Relaxed surfaces of NiAsTcO7 (P-3)

Miller indices refer to the conventional cell with roughly a = 4.8 Å, c = 11.7 Å. A slab's termination, or an adsorbate's site, needn't be the most stable one. Unless it was free, the lattice is the bulk crystal's, which may come from another functional.

A (0001) slab (2 As, 2 Ni, 14 O and 2 Tc atoms), relaxed in r2SCAN+rVV10+U:
20
Lattice="4.8407 0 0 -2.4204 4.1922 0 0 0 25.9023" pbc="T T F"
O 0 2.795 7.234
Tc 0 2.795 8.907
O -0.743 1.357 9.511
O 1.616 2.87 9.511
O -0.873 4.157 9.511
Ni 0 0 10.8
O 0.881 1.534 11.947
O -1.532 2.662 11.947
O 0.651 4.188 11.947
As 2.42 1.397 12.934
As 0 2.795 12.968
O 1.769 0.004 13.955
O 3.953 1.53 13.955
O 1.539 2.658 13.955
Ni 0 0 15.102
O 3.294 0.035 16.391
O 0.804 1.322 16.391
O 3.163 2.835 16.391
Tc 2.42 1.397 16.995
O 2.42 1.397 18.669

A (0001) slab (4 As, 4 Ni, 28 O and 4 Tc atoms), relaxed in r2SCAN+rVV10+U with the first 22 atoms held:
40
Lattice="4.8407 0 0 -2.4204 4.1922 0 0 0 37.5825" pbc="T T F"
As 2.42 1.397 12.934
As 0 2.795 12.968
O 1.77 0.004 13.955
O 3.953 1.531 13.955
O 1.539 2.658 13.955
Ni 0 0 15.1
O 3.297 0.044 16.389
O 0.81 1.315 16.389
O 3.154 2.833 16.389
Tc 2.42 1.397 17.001
O 2.42 1.397 18.682
O 0 2.795 18.9
Tc 0 2.795 20.581
O -0.733 1.359 21.193
O 1.61 2.877 21.193
O -0.877 4.148 21.193
Ni 0 0 22.483
O 0.882 1.534 23.627
O -1.532 2.661 23.627
O 0.651 4.189 23.627
As 2.42 1.397 24.615
As 0 2.795 24.648
O 0 2.795 7.234
Tc 0 2.795 8.907
O -0.743 1.357 9.511
O 1.616 2.87 9.511
O -0.873 4.157 9.511
Ni 0 0 10.8
O 0.881 1.534 11.947
O -1.532 2.662 11.947
O 0.651 4.188 11.947
O 1.769 0.004 25.635
O 3.953 1.53 25.635
O 1.539 2.658 25.635
Ni 0 0 26.782
O 3.294 0.035 28.071
O 0.804 1.322 28.071
O 3.163 2.835 28.071
Tc 2.42 1.397 28.676
O 2.42 1.397 30.349
